Relaxed point defects in SnSc2Te4 (Pnma)

Each is one defect in a periodic cell, named by the atoms that it adds and removes. Nearby atoms may have rearranged, and its site needn't be the most stable one. Unless it was free, the lattice is the bulk crystal's, which may come from another functional.

One interstitial Sn atom (Sc24Sn13Te48, charge +3, atomic moments summing to 0.7 μB), loosely relaxed in r2SCAN+rVV10:
85
Lattice="0 -12.476 0 -13.3467 0 0 0 0 -15.1911" pbc="T T T"
Te -5.069 -3.121 -14.965
Te -4.961 -11.458 -14.565
Te -4.963 -7.26 -14.565
Te -1.188 -11.403 -14.079
Te -1.185 -7.299 -14.075
Te -1.269 -3.111 -14.127
Sc -7.9 -3.113 -14.039
Sc -7.768 -11.421 -13.945
Sc -7.767 -7.282 -13.942
Sc -12.535 -5.161 -13.45
Sc -12.531 -1.086 -13.451
Sc -12.452 -9.371 -13.332
Te -10.534 -11.509 -12.731
Te -10.537 -7.216 -12.721
Te -10.587 -3.124 -12.719
Sn -2.824 -5.414 -12.494
Sn -2.828 -0.798 -12.481
Sn -3.102 -9.348 -12.327
Sn -4.953 -3.11 -12.142
Te -7.185 -9.355 -11.97
Te -7.122 -5.151 -11.933
Te -7.144 -1.069 -11.936
Te -0.517 -9.359 -10.826
Te -0.475 -5.17 -10.815
Te -0.473 -1.07 -10.815
Sn -9.758 -9.383 -10.441
Sn -9.919 -5.236 -10.204
Sn -9.881 -1.075 -10.213
Te -3.913 -11.493 -10.059
Te -3.921 -7.24 -10.061
Sc -5.877 -9.37 -9.403
Te -3.989 -3.133 -9.374
Sc -5.984 -5.255 -9.223
Sc -5.972 -1.001 -9.213
Sc -1.144 -11.443 -8.865
Sc -1.158 -7.274 -8.868
Sc -1.102 -3.117 -8.797
Te -7.939 -11.408 -8.725
Te -7.946 -7.322 -8.73
Te -7.935 -3.121 -8.655
Te -11.662 -11.461 -8.265
Te -11.668 -7.253 -8.271
Te -11.649 -3.122 -8.231
Te -1.671 -9.356 -6.967
Te -1.673 -5.213 -6.925
Te -1.668 -1.018 -6.927
Te -5.459 -9.357 -6.556
Te -5.498 -5.232 -6.404
Te -5.488 -1.006 -6.401
Sc -12.198 -9.356 -6.343
Sc -12.209 -5.216 -6.289
Sc -12.204 -1.016 -6.289
Sc -7.497 -11.401 -5.868
Sc -7.5 -7.304 -5.873
Sc -7.487 -3.109 -5.795
Te -9.466 -9.356 -5.171
Te -9.449 -5.21 -5.149
Te -9.449 -1.02 -5.138
Sn -3.603 -11.401 -4.798
Sn -3.619 -7.298 -4.805
Sn -3.625 -3.117 -4.757
Te -12.843 -11.408 -4.371
Te -12.845 -7.302 -4.373
Te -12.863 -3.118 -4.375
Te -6.208 -11.339 -3.294
Te -6.219 -7.385 -3.293
Te -6.19 -3.125 -3.228
Sn -10.288 -11.443 -2.813
Sn -10.285 -7.27 -2.829
Sn -10.326 -3.124 -2.823
Te -2.791 -5.217 -2.464
Te -2.787 -1.019 -2.467
Te -2.768 -9.356 -2.425
Sc -0.798 -11.442 -1.813
Sc -0.803 -7.271 -1.817
Sc -0.812 -3.121 -1.805
Sc -5.608 -5.366 -1.422
Sc -5.602 -0.878 -1.42
Sc -5.535 -9.36 -1.27
Te -12.153 -5.203 -1.13
Te -12.152 -1.048 -1.132
Te -12.181 -9.359 -1.04
Te -8.403 -5.24 -0.66
Te -8.396 -0.995 -0.669
Te -8.363 -9.355 -0.624

Te in place of one Sc atom (Sc23Sn12Te49, charge +1), relaxed in r2SCAN+rVV10:
84
Lattice="0 -12.476 0 -13.3467 0 0 0 0 -15.1911" pbc="T T T"
Te -4.933 -11.438 -14.55
Te -4.984 -7.271 -14.564
Te -4.977 -3.139 -14.55
Te -1.265 -11.431 -14.086
Te -1.231 -7.263 -14.082
Te -1.227 -3.12 -14.078
Te -7.725 -11.442 -13.883
Sc -7.797 -7.208 -13.929
Sc -7.787 -3.187 -13.91
Sc -12.589 -9.341 -13.432
Sc -12.565 -5.2 -13.42
Sc -12.58 -1.052 -13.428
Te -10.588 -7.272 -12.769
Te -10.587 -3.125 -12.768
Te -10.669 -11.433 -12.684
Sn -3.052 -5.192 -12.374
Sn -3.042 -9.304 -12.328
Sn -3.039 -1.076 -12.331
Te -7.161 -9.239 -11.922
Te -7.163 -5.206 -11.934
Te -7.185 -1.154 -11.904
Te -0.489 -9.353 -10.821
Te -0.496 -5.199 -10.827
Te -0.486 -1.047 -10.819
Sn -9.76 -9.343 -10.377
Sn -9.758 -5.205 -10.417
Sn -9.794 -1.054 -10.369
Te -3.909 -11.442 -10.029
Te -3.907 -7.275 -9.997
Te -3.903 -3.118 -10.002
Sc -5.87 -9.376 -9.325
Sc -5.88 -5.195 -9.344
Sc -5.872 -1.031 -9.314
Sc -1.13 -11.436 -8.865
Sc -1.123 -7.276 -8.863
Sc -1.119 -3.124 -8.861
Te -7.894 -11.436 -8.705
Te -7.874 -7.279 -8.706
Te -7.898 -3.118 -8.693
Te -11.662 -11.437 -8.228
Te -11.653 -7.276 -8.227
Te -11.654 -3.124 -8.222
Te -1.679 -9.355 -6.955
Te -1.68 -5.2 -6.95
Te -1.677 -1.037 -6.962
Te -5.443 -9.363 -6.471
Te -5.444 -5.201 -6.486
Te -5.437 -1.046 -6.469
Sc -12.215 -9.355 -6.32
Sc -12.214 -5.202 -6.32
Sc -12.211 -1.037 -6.317
Sc -7.442 -11.439 -5.823
Sc -7.459 -7.277 -5.84
Sc -7.445 -3.112 -5.831
Te -9.427 -9.363 -5.181
Te -9.432 -5.195 -5.16
Te -9.429 -1.039 -5.165
Sn -3.603 -11.43 -4.772
Sn -3.609 -7.276 -4.807
Sn -3.582 -3.127 -4.798
Te -12.853 -11.434 -4.362
Te -12.831 -7.279 -4.355
Te -12.873 -3.119 -4.366
Te -6.163 -11.448 -3.216
Te -6.176 -7.268 -3.25
Te -6.154 -3.138 -3.246
Sn -10.305 -11.447 -2.834
Sn -10.271 -7.283 -2.846
Sn -10.349 -3.131 -2.833
Te -2.746 -9.356 -2.432
Te -2.74 -5.203 -2.442
Te -2.737 -1.043 -2.433
Sc -0.764 -11.435 -1.757
Sc -0.762 -7.279 -1.76
Sc -0.768 -3.128 -1.753
Sc -5.521 -9.31 -1.316
Sc -5.508 -5.201 -1.283
Sc -5.5 -1.1 -1.306
Te -12.117 -9.369 -1.097
Te -12.105 -5.209 -1.107
Te -12.107 -1.042 -1.104
Te -8.346 -5.188 -0.677
Te -8.341 -9.318 -0.648
Te -8.317 -1.091 -0.639

Te in place of one Sc atom (Sc23Sn12Te49, charge -1), loosely relaxed in r2SCAN+rVV10:
84
Lattice="0 -12.476 0 -13.3467 0 0 0 0 -15.1911" pbc="T T T"
Te -4.998 -11.461 -14.568
Te -5.011 -3.114 -14.564
Te -5.021 -7.313 -14.547
Te -1.228 -11.425 -14.086
Te -1.261 -3.092 -14.056
Sc -7.801 -11.448 -13.956
Te -1.243 -7.287 -14.013
Sc -7.816 -7.276 -13.931
Sc -7.799 -3.125 -13.926
Sc -12.571 -9.351 -13.446
Sc -12.602 -5.197 -13.384
Sc -12.574 -1.038 -13.449
Te -10.587 -11.442 -12.788
Te -10.598 -7.269 -12.761
Te -10.591 -3.121 -12.772
Sn -3.036 -9.366 -12.368
Sn -3.053 -5.166 -12.428
Sn -3.02 -1.043 -12.422
Te -7.201 -9.359 -11.985
Te -7.175 -5.203 -11.954
Te -7.172 -1.043 -11.96
Te -0.468 -9.348 -10.828
Te -0.508 -5.182 -10.817
Te -0.464 -1.014 -10.836
Sn -9.799 -9.342 -10.468
Sn -9.789 -1.132 -10.481
Sn -9.689 -5.226 -10.345
Te -3.909 -7.268 -10.05
Te -3.872 -3.169 -10.051
Te -3.864 -11.453 -10.003
Sc -5.84 -9.355 -9.446
Sc -5.91 -5.215 -9.363
Sc -5.781 -1.124 -9.395
Te -7.813 -11.482 -8.963
Sc -1.047 -11.409 -8.852
Sc -1.128 -7.274 -8.874
Sc -1.086 -3.075 -8.877
Te -7.906 -7.326 -8.699
Te -7.878 -3.101 -8.706
Te -11.683 -7.259 -8.188
Te -11.642 -3.101 -8.223
Te -11.589 -11.354 -8.136
Te -1.73 -9.333 -6.983
Te -1.688 -5.158 -7.013
Te -1.594 -1.003 -6.966
Te -5.437 -9.399 -6.563
Te -5.471 -5.307 -6.511
Te -5.227 -1.321 -6.517
Sc -12.228 -5.161 -6.305
Sc -12.147 -1.01 -6.291
Te -7.535 -11.306 -6.172
Sc -12.288 -9.281 -6.226
Sc -7.462 -7.313 -5.81
Sc -7.413 -3.17 -5.825
Te -9.427 -5.201 -5.185
Te -9.418 -1.096 -5.127
Sn -3.615 -3.267 -4.977
Te -9.668 -9.073 -4.895
Sn -3.734 -11.624 -4.845
Sn -3.341 -7.192 -4.461
Te -12.869 -3.099 -4.35
Te -12.836 -11.428 -4.336
Te -13.058 -7.173 -4.331
Te -6.23 -11.449 -3.271
Te -6.104 -7.306 -3.252
Te -6.121 -3.17 -3.256
Sn -10.158 -11.339 -2.962
Sn -10.471 -7.194 -2.789
Sn -10.304 -3.084 -2.797
Te -2.752 -9.362 -2.35
Te -2.776 -1.025 -2.437
Te -2.767 -5.241 -2.184
Sc -0.778 -11.447 -1.77
Sc -0.823 -3.078 -1.771
Sc -0.765 -7.285 -1.663
Sc -5.558 -9.397 -1.296
Sc -5.591 -5.228 -1.258
Sc -5.562 -1.039 -1.33
Te -12.118 -9.365 -1.094
Te -12.142 -1.041 -1.108
Te -12.213 -5.108 -1.022
Te -8.363 -9.351 -0.65
Te -8.388 -5.197 -0.627
Te -8.367 -1.069 -0.64

Te in place of one Sc atom (Sc23Sn12Te49, charge -3), loosely relaxed in r2SCAN+rVV10:
84
Lattice="0 -12.476 0 -13.3467 0 0 0 0 -15.1911" pbc="T T T"
Te -4.953 -11.425 -14.552
Te -4.98 -7.281 -14.62
Te -4.977 -3.101 -14.606
Te -1.177 -11.414 -14.097
Te -1.231 -7.272 -14.025
Te -1.227 -3.087 -14.013
Sc -7.742 -11.429 -13.906
Sc -7.742 -7.251 -13.916
Sc -7.763 -3.132 -13.95
Sc -12.53 -9.334 -13.416
Sc -12.535 -1.038 -13.415
Sc -12.538 -5.192 -13.293
Te -10.549 -11.423 -12.779
Te -10.559 -7.264 -12.758
Te -10.559 -3.122 -12.782
Sn -2.993 -9.299 -12.459
Sn -3.03 -5.136 -12.433
Sn -2.976 -1.023 -12.432
Te -7.138 -9.323 -11.959
Te -7.114 -5.187 -11.955
Te -7.066 -1.089 -12.022
Te -0.489 -9.345 -10.835
Te -0.506 -5.171 -10.786
Te -0.454 -0.996 -10.816
Sn -9.753 -9.416 -10.443
Sn -9.564 -1.092 -10.441
Sn -9.62 -5.207 -10.311
Te -3.863 -7.265 -10.053
Te -3.875 -11.415 -10.017
Te -3.821 -3.13 -10.046
Sc -5.799 -9.31 -9.369
Sc -5.82 -5.219 -9.365
Sc -5.763 -1.063 -9.42
Te -7.806 -11.428 -8.994
Sc -1.118 -11.419 -8.819
Sc -1.099 -7.278 -8.849
Sc -1.036 -3.033 -8.814
Te -7.872 -7.272 -8.71
Te -7.797 -3.132 -8.747
Te -11.699 -11.271 -8.282
Te -11.653 -7.232 -8.193
Te -11.579 -3.103 -8.202
Te -1.701 -5.157 -7.005
Te -1.688 -9.325 -6.941
Te -1.423 -0.99 -6.877
Te -5.233 -1.152 -6.601
Te -5.548 -9.302 -6.515
Te -5.534 -5.119 -6.488
Te -8.859 -0.117 -6.515
Sc -12.221 -9.285 -6.253
Sc -12.23 -5.148 -6.288
Sc -11.757 -0.952 -6.233
Sc -7.508 -7.231 -5.807
Sc -7.593 -2.718 -5.808
Te -9.43 -5.105 -5.238
Sn -3.799 -7.26 -5.055
Te -9.498 -9.248 -5.05
Sn -4.016 -11.409 -4.944
Sn -3.565 -3.06 -4.922
Te -12.711 -11.412 -4.328
Te -12.965 -7.196 -4.336
Te -12.959 -3.113 -4.341
Te -9.532 -1.348 -4.114
Te -6.354 -11.443 -3.256
Te -6.198 -7.274 -3.253
Te -6.102 -3.081 -3.296
Sn -10.347 -7.305 -2.991
Sn -10.127 -11.2 -2.73
Sn -10.602 -3.556 -2.564
Te -2.774 -9.416 -2.489
Te -2.799 -5.205 -2.393
Te -2.756 -1.011 -2.443
Sc -0.762 -11.452 -1.815
Sc -0.959 -7.342 -1.76
Sc -0.884 -3.108 -1.753
Sc -5.533 -9.43 -1.351
Sc -5.555 -5.164 -1.328
Sc -5.545 -0.974 -1.345
Te -12.179 -9.31 -1.089
Te -12.147 -1.094 -1.068
Te -12.382 -5.299 -0.945
Te -8.332 -9.326 -0.589
Te -8.369 -5.205 -0.628
Te -8.343 -1.033 -0.568

Te in place of one Sn atom (Sc24Sn11Te49, charge +2), relaxed in r2SCAN+rVV10:
84
Lattice="0 -12.476 0 -13.3467 0 0 0 0 -15.1911" pbc="T T T"
Te -4.975 -11.443 -14.547
Te -4.978 -7.263 -14.528
Te -4.968 -3.159 -14.518
Te -1.206 -11.445 -14.092
Te -1.219 -7.314 -14.115
Te -1.198 -3.127 -14.084
Sc -7.792 -11.453 -13.939
Sc -7.81 -7.257 -13.929
Sc -7.777 -3.149 -13.91
Sc -12.539 -9.382 -13.404
Sc -12.569 -5.223 -13.442
Sc -12.549 -1.037 -13.396
Te -10.586 -7.286 -12.801
Te -10.564 -3.147 -12.8
Te -10.558 -11.444 -12.73
Sn -2.988 -9.364 -12.431
Sn -3.016 -5.218 -12.385
Sn -2.994 -1.073 -12.434
Te -7.193 -9.345 -11.992
Te -7.164 -1.057 -11.972
Te -7.217 -5.227 -11.898
Te -0.467 -9.38 -10.825
Te -0.447 -5.221 -10.836
Te -0.468 -1.058 -10.829
Sn -9.913 -5.147 -10.556
Sn -9.709 -9.417 -10.343
Sn -9.684 -1.04 -10.348
Te -3.87 -7.289 -10.057
Te -3.846 -11.504 -10.05
Te -3.887 -3.16 -10.036
Sc -5.775 -9.455 -9.566
Sc -5.843 -1.07 -9.432
Sc -5.858 -5.226 -9.336
Sc -1.102 -11.462 -8.865
Sc -1.091 -7.297 -8.879
Sc -1.112 -3.134 -8.884
Te -7.876 -11.454 -8.774
Te -7.809 -3.117 -8.637
Te -7.665 -7.465 -8.514
Te -11.643 -11.449 -8.225
Te -11.617 -7.298 -8.206
Te -11.642 -3.139 -8.23
Te -1.702 -9.376 -6.96
Te -1.684 -5.215 -6.977
Te -1.683 -1.062 -6.978
Te -5.585 -9.266 -6.601
Te -5.457 -0.948 -6.503
Te -5.462 -5.142 -6.437
Sc -12.22 -9.374 -6.31
Sc -12.227 -5.206 -6.32
Sc -12.233 -1.059 -6.323
Sc -7.61 -11.44 -5.883
Sc -7.495 -3.094 -5.748
Sc -7.534 -7.165 -5.635
Te -9.459 -9.338 -5.126
Te -9.472 -5.144 -5.117
Te -9.463 -1.033 -5.137
Te -3.949 -11.114 -4.957
Sn -3.575 -7.021 -4.835
Sn -3.59 -2.981 -4.774
Te -12.892 -11.448 -4.368
Te -12.863 -7.288 -4.366
Te -12.88 -3.123 -4.358
Te -6.202 -11.438 -3.247
Te -6.114 -7.298 -3.208
Te -6.147 -3.111 -3.221
Sn -10.38 -11.42 -2.781
Sn -10.362 -7.288 -2.717
Sn -10.362 -3.119 -2.735
Te -2.814 -9.433 -2.526
Te -2.774 -5.195 -2.448
Te -2.759 -1.041 -2.413
Sc -0.802 -11.475 -1.787
Sc -0.81 -7.283 -1.809
Sc -0.806 -3.094 -1.771
Sc -5.543 -5.202 -1.265
Sc -5.533 -9.332 -1.206
Sc -5.48 -1.099 -1.222
Te -12.157 -9.371 -1.106
Te -12.157 -5.219 -1.122
Te -12.12 -1.054 -1.085
Te -8.343 -9.37 -0.666
Te -8.305 -1.038 -0.678
Te -8.359 -5.192 -0.646

Sc in place of one Te atom (Sc25Sn12Te47, charge +1, atomic moments summing to 1.2 μB), relaxed in r2SCAN+rVV10:
84
Lattice="0 -12.476 0 -13.3467 0 0 0 0 -15.1911" pbc="T T T"
Te -4.915 -11.399 -14.651
Te -4.963 -7.225 -14.59
Te -4.977 -3.082 -14.583
Te -1.204 -11.398 -14.095
Te -1.195 -7.196 -14.122
Te -1.224 -3.08 -14.102
Sc -7.714 -11.375 -13.985
Sc -7.778 -3.087 -13.969
Sc -7.787 -7.249 -13.892
Sc -12.525 -5.168 -13.482
Sc -12.561 -1.003 -13.525
Sc -12.665 -9.278 -13.324
Te -10.561 -11.369 -13.012
Te -10.558 -3.07 -12.863
Te -10.587 -7.265 -12.832
Sn -2.978 -5.209 -12.41
Sn -2.944 -0.923 -12.419
Sn -3.937 -9.357 -12.326
Te -7.039 -9.36 -11.963
Te -7.185 -5.152 -11.97
Te -7.09 -0.974 -12.018
Sn -9.756 -0.72 -10.986
Te -0.676 -9.315 -10.872
Te -0.422 -0.992 -10.853
Te -0.437 -5.144 -10.849
Sn -9.813 -5.454 -10.555
Te -3.929 -3.117 -10.077
Te -3.97 -11.415 -9.967
Te -3.902 -7.206 -10.014
Sc -5.906 -5.219 -9.358
Sc -5.863 -1.088 -9.366
Sc -5.938 -9.22 -9.331
Sc -1.149 -11.353 -8.957
Sn -7.955 -11.308 -8.892
Sc -1.077 -7.26 -8.908
Sc -1.189 -3.071 -8.941
Te -7.927 -7.23 -8.721
Te -7.889 -3.128 -8.72
Te -11.634 -11.397 -8.189
Te -11.632 -7.247 -8.245
Te -11.712 -3.037 -8.187
Sc -9.686 -1.015 -8.07
Te -1.637 -9.325 -6.979
Te -1.651 -5.141 -7.009
Te -1.766 -0.975 -7.04
Te -5.429 -9.301 -6.495
Te -5.391 -5.149 -6.502
Te -5.484 -0.951 -6.514
Sc -12.192 -9.252 -6.302
Sc -12.206 -5.21 -6.321
Sc -12.442 -0.97 -6.196
Sc -7.431 -7.205 -5.883
Sc -7.405 -11.322 -5.822
Sc -7.38 -3.119 -5.836
Te -9.41 -9.296 -5.178
Te -9.416 -5.143 -5.174
Te -9.401 -0.985 -5.226
Sn -3.612 -11.38 -4.804
Sn -3.586 -7.246 -4.779
Sn -3.576 -3.092 -4.81
Te -12.852 -3.124 -4.359
Te -12.852 -11.314 -4.333
Te -12.823 -7.228 -4.343
Te -6.164 -11.397 -3.251
Te -6.153 -7.219 -3.268
Te -6.149 -3.084 -3.262
Sn -10.231 -7.235 -2.843
Sn -10.357 -11.272 -2.673
Sn -10.318 -3.172 -2.736
Te -2.742 -9.307 -2.454
Te -2.757 -5.151 -2.456
Te -2.739 -0.989 -2.468
Sc -0.778 -7.226 -1.766
Sc -0.8 -3.065 -1.767
Sc -0.783 -11.402 -1.732
Sc -5.514 -9.289 -1.322
Sc -5.531 -5.144 -1.3
Sc -5.514 -1.027 -1.315
Te -12.099 -5.142 -1.158
Te -12.107 -1.019 -1.177
Te -12.12 -9.309 -1.05
Te -8.313 -9.293 -0.664
Te -8.331 -5.174 -0.657
Te -8.309 -0.993 -0.679

Sc in place of one Te atom (Sc25Sn12Te47, charge +3), relaxed in r2SCAN+rVV10:
84
Lattice="0 -12.476 0 -13.3467 0 0 0 0 -15.1911" pbc="T T T"
Te -4.881 -11.442 -14.722
Te -4.916 -7.202 -14.563
Te -4.905 -3.208 -14.558
Te -1.147 -7.278 -14.055
Sc -7.66 -11.438 -13.985
Te -1.16 -11.431 -14.02
Sc -7.743 -7.24 -13.974
Sc -7.733 -3.159 -13.975
Te -1.144 -3.108 -14.05
Sc -12.508 -5.199 -13.383
Sc -12.498 -9.379 -13.333
Sc -12.499 -1.023 -13.331
Te -10.464 -11.438 -12.858
Te -10.5 -7.272 -12.854
Te -10.488 -3.123 -12.857
Sn -2.911 -9.339 -12.335
Sn -2.906 -5.182 -12.308
Sn -2.929 -1.026 -12.329
Te -7.086 -9.314 -12.066
Te -7.066 -1.079 -12.07
Te -7.096 -5.196 -12.009
Te -0.389 -9.363 -10.77
Te -0.366 -5.203 -10.776
Te -0.394 -1.033 -10.771
Sn -9.673 -9.311 -10.534
Sn -9.653 -1.083 -10.54
Sn -9.626 -5.194 -10.431
Te -3.805 -11.436 -10.001
Te -3.83 -7.276 -9.982
Te -3.821 -3.118 -9.988
Sc -5.8 -9.365 -9.449
Sc -5.818 -5.199 -9.357
Sc -5.795 -1.027 -9.439
Te -7.843 -11.429 -9.067
Sc -1.038 -11.439 -8.794
Sc -1.038 -7.284 -8.812
Sc -1.033 -3.121 -8.821
Te -7.818 -7.302 -8.738
Te -7.804 -3.082 -8.738
Te -11.56 -7.287 -8.173
Te -11.552 -3.118 -8.175
Te -11.538 -11.438 -8.127
Te -1.656 -9.362 -6.921
Te -1.639 -5.196 -6.931
Te -1.655 -1.046 -6.929
Te -5.525 -9.455 -6.481
Te -5.435 -5.197 -6.49
Te -5.536 -0.936 -6.474
Sc -7.842 -11.433 -6.278
Sc -12.186 -9.33 -6.283
Sc -12.159 -5.2 -6.291
Sc -12.187 -1.069 -6.288
Sc -7.44 -7.267 -5.845
Sc -7.442 -3.123 -5.842
Te -9.396 -5.194 -5.093
Te -9.37 -9.395 -4.934
Sn -3.463 -7.334 -4.887
Sn -3.447 -3.045 -4.856
Te -9.373 -0.998 -4.941
Te -13.102 -11.437 -4.406
Sn -5.498 -11.426 -4.349
Te -12.839 -7.27 -4.325
Te -12.84 -3.125 -4.323
Te -6.073 -7.36 -3.301
Te -6.073 -3.044 -3.303
Sc -8.189 -11.439 -2.968
Sn -10.353 -7.192 -2.714
Sn -10.356 -3.21 -2.715
Sn -11.008 -11.443 -2.581
Te -2.707 -9.348 -2.528
Te -2.767 -5.199 -2.548
Te -2.71 -1.051 -2.51
Sc -0.858 -7.265 -1.777
Sc -0.853 -3.145 -1.77
Sc -0.928 -11.434 -1.732
Sc -5.511 -5.203 -1.373
Sc -5.287 -9.209 -1.241
Sc -5.296 -1.203 -1.236
Te -12.141 -5.205 -1.09
Te -12.156 -9.306 -1.032
Te -12.167 -1.097 -1.03
Te -8.174 -9.425 -0.837
Te -8.191 -0.975 -0.835
Te -8.313 -5.195 -0.71

Sc in place of one Te atom (Sc25Sn12Te47, charge +5), relaxed in r2SCAN+rVV10:
84
Lattice="0 -12.476 0 -13.3467 0 0 0 0 -15.1911" pbc="T T T"
Te -4.996 -11.437 -14.387
Te -4.998 -7.303 -14.411
Te -4.998 -3.101 -14.413
Te -1.295 -7.267 -14.154
Te -1.298 -3.129 -14.155
Te -1.271 -11.433 -14.149
Sc -7.809 -11.439 -13.875
Sc -7.8 -7.325 -13.76
Sc -7.805 -3.077 -13.766
Sc -12.679 -9.307 -13.618
Sc -12.688 -1.094 -13.617
Sc -12.686 -5.2 -13.472
Te -10.71 -11.441 -12.944
Te -10.659 -7.234 -12.886
Te -10.665 -3.166 -12.898
Sn -3.255 -9.365 -12.677
Sn -3.269 -1.024 -12.671
Sn -3.06 -5.2 -12.361
Te -7.026 -5.196 -11.881
Te -7.43 -9.51 -11.664
Te -7.427 -0.897 -11.668
Te -0.435 -9.338 -10.887
Te -0.435 -1.066 -10.886
Te -0.434 -5.207 -10.836
Sc -9.273 -11.445 -10.521
Sn -10.909 -8.868 -10.521
Sn -10.908 -1.542 -10.521
Sn -9.379 -5.204 -10.168
Te -3.895 -11.433 -10.042
Te -3.8 -7.214 -10.032
Te -3.805 -3.18 -10.048
Sc -5.663 -9.172 -9.4
Sc -5.66 -1.222 -9.401
Sc -5.818 -5.201 -9.211
Sc -0.985 -11.444 -8.91
Sc -1.053 -7.259 -8.851
Sc -1.059 -3.146 -8.857
Te -7.801 -7.305 -8.615
Te -7.797 -3.09 -8.618
Te -11.283 -11.443 -8.261
Te -11.564 -7.256 -8.19
Te -11.57 -3.149 -8.195
Te -1.563 -9.403 -7.008
Te -1.563 -1.005 -7.002
Te -1.609 -5.197 -6.939
Te -5.514 -9.467 -6.55
Te -5.519 -0.931 -6.554
Te -5.327 -5.204 -6.366
Sc -12.114 -9.373 -6.295
Sc -12.111 -1.032 -6.292
Sc -12.173 -5.203 -6.229
Sc -7.361 -7.26 -5.764
Sc -7.351 -3.14 -5.767
Sc -7.403 -11.434 -5.523
Te -9.372 -5.2 -5.159
Te -9.361 -9.344 -5.118
Te -9.356 -1.062 -5.121
Sn -3.566 -11.449 -4.849
Sn -3.568 -7.267 -4.676
Sn -3.545 -3.169 -4.66
Te -12.753 -11.438 -4.394
Te -12.77 -7.3 -4.379
Te -12.769 -3.104 -4.377
Te -6.067 -11.442 -3.116
Te -6.131 -7.293 -3.144
Te -6.127 -3.118 -3.145
Sn -10.205 -11.448 -2.816
Sn -10.217 -7.254 -2.798
Sn -10.208 -3.171 -2.799
Te -2.73 -9.376 -2.39
Te -2.749 -5.209 -2.425
Te -2.726 -1.03 -2.396
Sc -0.744 -11.44 -1.815
Sc -0.732 -7.302 -1.8
Sc -0.735 -3.107 -1.796
Te -12.071 -9.368 -1.181
Sc -5.482 -9.331 -1.194
Sc -5.506 -5.205 -1.214
Sc -5.479 -1.077 -1.195
Te -12.071 -1.044 -1.181
Te -12.095 -5.207 -1.125
Te -8.294 -9.349 -0.536
Te -8.299 -5.203 -0.453
Te -8.291 -1.049 -0.539

Sc in place of one Te atom (Sc25Sn12Te47, charge -1), loosely relaxed in r2SCAN+rVV10:
84
Lattice="0 -12.476 0 -13.3467 0 0 0 0 -15.1911" pbc="T T T"
Te -4.894 -11.405 -14.67
Te -4.95 -7.23 -14.625
Te -4.984 -3.085 -14.597
Te -1.168 -11.419 -14.082
Te -1.198 -7.192 -14.108
Te -1.224 -3.065 -14.079
Sc -7.694 -11.377 -13.982
Sc -7.799 -3.097 -13.99
Sc -7.767 -7.257 -13.913
Sc -12.507 -5.15 -13.497
Sc -12.508 -1.022 -13.485
Sc -12.655 -9.26 -13.34
Te -10.544 -11.33 -13.017
Te -10.566 -3.098 -12.891
Te -10.576 -7.258 -12.83
Sn -2.969 -0.926 -12.354
Sn -3.893 -9.324 -12.291
Sn -2.996 -5.174 -12.343
Te -7.077 -1.007 -12.058
Te -7.004 -9.335 -12.016
Te -7.18 -5.15 -11.983
Te -0.67 -9.318 -10.877
Sn -9.599 -0.443 -10.856
Te -0.435 -5.143 -10.846
Te -0.424 -0.989 -10.845
Sn -9.801 -5.402 -10.567
Te -3.952 -11.409 -9.99
Te -3.932 -7.221 -9.989
Te -3.946 -3.076 -10.049
Sc -5.917 -5.196 -9.36
Sc -6.032 -9.311 -9.343
Sc -5.958 -0.963 -9.325
Sc -1.162 -11.358 -8.949
Sc -1.089 -7.261 -8.92
Sc -1.186 -3.069 -8.94
Sn -7.968 -11.331 -8.769
Te -7.932 -7.205 -8.748
Te -7.899 -3.11 -8.701
Te -11.707 -11.406 -8.163
Te -11.644 -7.247 -8.238
Te -11.701 -3.028 -8.174
Sc -9.649 -0.945 -8.031
Te -1.653 -9.318 -6.99
Te -1.661 -5.146 -7.02
Te -1.768 -0.985 -7.033
Te -5.42 -9.307 -6.512
Te -5.404 -5.169 -6.503
Te -5.427 -1.02 -6.468
Sc -12.214 -9.256 -6.302
Sc -12.219 -5.201 -6.328
Sc -12.44 -0.984 -6.201
Sc -7.411 -11.374 -5.941
Sc -7.44 -7.239 -5.921
Sc -7.388 -3.132 -5.831
Te -9.429 -9.311 -5.19
Te -9.419 -5.165 -5.19
Te -9.411 -1.015 -5.172
Sn -3.577 -3.045 -4.854
Sn -3.647 -11.407 -4.79
Sn -3.6 -7.251 -4.793
Te -12.86 -11.328 -4.326
Te -12.836 -7.23 -4.346
Te -12.881 -3.128 -4.349
Te -6.186 -11.409 -3.275
Te -6.162 -7.232 -3.287
Te -6.135 -3.101 -3.267
Sn -10.214 -7.275 -2.903
Sn -10.332 -11.29 -2.719
Sn -10.336 -3.166 -2.747
Te -2.73 -9.317 -2.452
Te -2.736 -0.999 -2.465
Te -2.738 -5.177 -2.438
Sc -0.775 -11.411 -1.716
Sc -0.772 -7.235 -1.743
Sc -0.807 -3.089 -1.746
Sc -5.51 -9.312 -1.35
Sc -5.525 -5.159 -1.31
Sc -5.519 -1.021 -1.334
Te -12.112 -5.155 -1.164
Te -12.103 -1.03 -1.163
Te -12.108 -9.321 -1.063
Te -8.305 -9.305 -0.679
Te -8.325 -5.191 -0.687
Te -8.31 -0.99 -0.694
